Relaxed structures from a DFT study of O on C's site in SiC (P63mc); 4H polytype, on the C site with 4 Si at 1.89 Å

They can include metastable forms, forms that only their symmetry keeps from distorting, and reference structures, such as a clean host or a free molecule. Many lattices were held, and may come from another functional. Learned potentials proposed many of the starting structures, and made any amorphous part.

A supercell with the defect (79 C, 1 O and 80 Si atoms), relaxed in r2SCAN:
160
Lattice="-6.1558 10.6622 0 7.6948 -2.6655 -10.0772 -12.3116 -5.3311 0" pbc="T T T"
Si -0.005 -5.331 -10.074
Si 1.545 -2.672 -10.074
Si -3.071 -0.002 -10.065
Si 0.019 -0.014 -10.052
Si -7.698 2.67 -10.074
Si -1.519 2.656 -10.068
Si 1.564 2.656 -10.051
Si 0.011 5.327 -10.06
C -6.169 -5.326 -8.209
C -3.09 -5.323 -8.198
C -7.696 -2.662 -8.191
C -4.627 -2.651 -8.209
C -1.534 -2.661 -8.203
C 1.54 -2.67 -8.186
C 4.619 -2.67 -8.19
C -9.236 0.004 -8.188
C -6.161 0.01 -8.194
C -3.081 0.001 -8.179
C 0.006 -0.006 -8.17
C 3.076 -0.002 -8.189
C -10.775 2.659 -8.207
C -7.7 2.678 -8.181
C -4.611 2.671 -8.203
C -1.544 2.669 -8.179
C 1.547 2.66 -8.17
C -6.165 5.33 -8.18
C -3.078 5.321 -8.201
C 0 5.336 -8.173
Si -4.642 -6.226 -7.602
Si -0.003 -3.554 -7.555
Si -6.16 -3.55 -7.572
Si -3.086 -3.527 -7.6
Si -7.697 -0.883 -7.56
Si -4.625 -0.877 -7.563
Si -1.541 -0.893 -7.551
Si 4.609 -0.892 -7.567
Si -9.238 1.781 -7.557
Si -6.157 1.788 -7.563
Si -3.079 1.778 -7.554
Si 0 1.775 -7.551
Si 3.081 1.774 -7.551
Si -4.619 4.441 -7.559
Si -1.539 4.443 -7.551
Si 1.539 4.443 -7.551
Si -3.077 7.102 -7.562
Si 1.541 -0.894 -7.549
Si -7.712 4.455 -7.547
Si 0.003 7.112 -7.55
C -7.717 -6.22 -5.675
C -9.238 -3.555 -5.659
C -6.169 -3.545 -5.674
C -3.102 -3.507 -5.727
C -10.773 -0.885 -5.657
C -7.701 -0.879 -5.664
C -4.632 -0.867 -5.672
C -1.546 -0.906 -5.652
C 1.531 -0.896 -5.659
C -9.236 1.789 -5.661
C -6.162 1.798 -5.668
C -3.077 1.775 -5.66
C -0.004 1.77 -5.657
C -10.826 4.44 -5.731
C -4.625 4.44 -5.663
C -1.537 4.447 -5.657
C -6.162 7.103 -5.66
C -3.077 7.104 -5.665
C -12.302 1.792 -5.65
C -7.752 4.48 -5.614
Si -9.35 5.397 -5.191
Si -6.193 -5.326 -5.063
Si -4.639 -2.636 -5.061
Si -7.705 -2.657 -5.041
Si -1.554 -2.694 -5.031
Si -12.306 0.013 -5.034
Si -9.236 0.01 -5.037
Si -6.165 0.017 -5.041
Si -3.08 -0.005 -5.038
Si -0.009 -0.013 -5.035
Si 3.063 -0.002 -5.039
Si -13.85 2.669 -5.039
Si -10.759 2.695 -5.029
Si -7.703 2.677 -5.027
Si -4.613 2.664 -5.037
Si -1.537 2.666 -5.037
Si 1.534 2.665 -5.038
Si -6.161 5.333 -5.023
Si -3.078 5.33 -5.036
Si -4.619 7.989 -5.037
O -9.737 5.601 -3.568
C -9.261 -5.333 -3.152
C -10.78 -2.671 -3.15
C -7.713 -2.654 -3.152
C -4.659 -2.616 -3.167
C -6.155 0.007 -3.152
C -3.069 -0.027 -3.151
C -7.641 2.639 -3.151
C -13.838 2.676 -3.15
C -1.524 2.663 -3.15
C -12.389 5.345 -3.167
C -12.285 0.031 -3.148
C -9.23 0.014 -3.149
C -0.019 -0.038 -3.149
C -4.583 2.643 -3.15
C -10.689 2.77 -3.133
C -6.087 5.298 -3.146
C -3.052 5.328 -3.149
C -7.735 7.868 -3.135
C -4.614 7.982 -3.149
Si -10.917 6.298 -2.597
Si -10.795 -4.457 -2.521
Si -7.742 -4.433 -2.521
Si -12.302 -1.763 -2.523
Si -9.246 -1.768 -2.522
Si -6.181 -1.752 -2.52
Si -3.078 -1.815 -2.519
Si -13.834 0.898 -2.524
Si -10.739 0.948 -2.52
Si -7.683 0.887 -2.517
Si -4.603 0.87 -2.519
Si -1.539 0.875 -2.523
Si -6.111 3.528 -2.519
Si -3.059 3.55 -2.522
Si -15.391 3.554 -2.518
Si -12.291 3.577 -2.521
Si -4.588 6.209 -2.515
Si -6.182 8.824 -2.52
Si -9.045 3.638 -2.424
Si -7.654 6.017 -2.418
C -10.745 6.202 -0.7
C -10.776 -4.444 -0.628
C -12.311 -1.771 -0.63
C -9.235 -1.775 -0.627
C -6.156 -1.783 -0.623
C -13.847 0.896 -0.631
C -10.764 0.898 -0.627
C -7.682 0.884 -0.623
C -4.61 0.879 -0.623
C -1.538 0.884 -0.63
C -9.213 3.534 -0.559
C -6.145 3.547 -0.619
C -15.389 3.558 -0.622
C -12.302 3.555 -0.626
C -3.075 3.554 -0.629
C -13.853 6.222 -0.626
C -7.662 6.215 -0.553
C -4.605 6.216 -0.62
C -9.225 8.873 -0.625
C -6.155 8.873 -0.628
Si -10.775 -2.664 -0.01
Si -15.382 0.001 -0.003
Si -12.31 0.01 -0.016
Si -9.226 0.005 -0.009
Si -3.073 -0.009 -0.002
Si -13.848 2.671 -0.005
Si -4.609 2.659 0
Si -1.54 2.666 -0.015
Si -12.303 5.329 -0.02
Si -10.764 7.986 -0.018
Si -4.615 7.993 0
Si -6.157 10.651 -0.014
